Orthorhombic HfZr2Ga3Al6 from first principles

This crystal was built from HfGaAl2 (I4/mmm; itself a constructed crystal) by replacing 66.7% of the Hf by Zr in an ordered pattern.

How was it computed?
We optimised the atoms and lattice with plane-wave r2SCAN in our DFT code, keeping the symmetry. For comparison we relaxed it with the hybrid HISS (our DFT code) and PBEsol (our DFT code).

Computing times, on virtual CPUs of a shared AMD EPYC server
Method | k-points | One run
r2SCAN (our DFT code) | 7×7×7 | 90 s on 1 CPU
PBEsol (our DFT code) | 7×7×7 | 50 s on 1 CPU
MS2 (VASP) | 7×7×7 | not given
MS-PBEl (VASP) | 7×7×7 | not given
HISS (our DFT code) | 7×7×7 | 44 s on 12 CPUs
One run is the wall time to compute the 12-atom cell from scratch, at fixed geometry with those k-points, plus any analysis of its bands, orbitals and charges, which differs between methods.

HISS tends to make a metal's bands too wide and its moments too large, so a GGA is often nearer to measurement. HISS is a doubly range-separated hybrid on PBE, with exact exchange only at middle range. The density of states is a broadened average over interpolated bands, and can be 20% or more from the value at the Fermi level itself.

Where are the atoms?
The crystal is orthorhombic (Fmmm). Its primitive cell in extended XYZ format, in Å:
12
Lattice="-1.9502 -1.9502 -4.5453 1.9502 1.9502 -4.5453 7.8062 -3.9059 0" pbc="T T T"
Al 5.859 -3.909 -2.273
Al 3.903 -1.953 -6.818
Al 1.947 0.003 -2.273
Al 5.859 -3.909 -6.818
Al 3.903 -1.953 -2.273
Al 1.947 0.003 -6.818
Ga 3.908 -3.908 -4.545
Ga 3.898 0.002 -4.545
Ga 0 0 -4.545
Hf 0 0 0
Zr 5.855 -1.955 -4.545
Zr 1.951 -1.951 -4.545

What does the calculation predict?
Property | Method and value
Formation energy (eV/atom) | r2SCAN gives −0.506, PBEsol gives −0.499
Volume per atom (Å³) | r2SCAN gives 17.30, HISS gives 17.25, PBEsol gives 17.09
Bulk modulus (GPa) | PBEsol gives 112
Density of states within 0.4 eV of E_F (states/eV per atom) | r2SCAN gives 0.30, HISS gives 0.24, PBEsol gives 0.32
Shear modulus (GPa) | PBEsol gives 87
Debye temperature from elasticity (K) | PBEsol gives 489

It has no band gap in r2SCAN. It has none in HISS either.

What is known of its stability?
At 0 K, r2SCAN finds no imaginary vibration at the zone centre.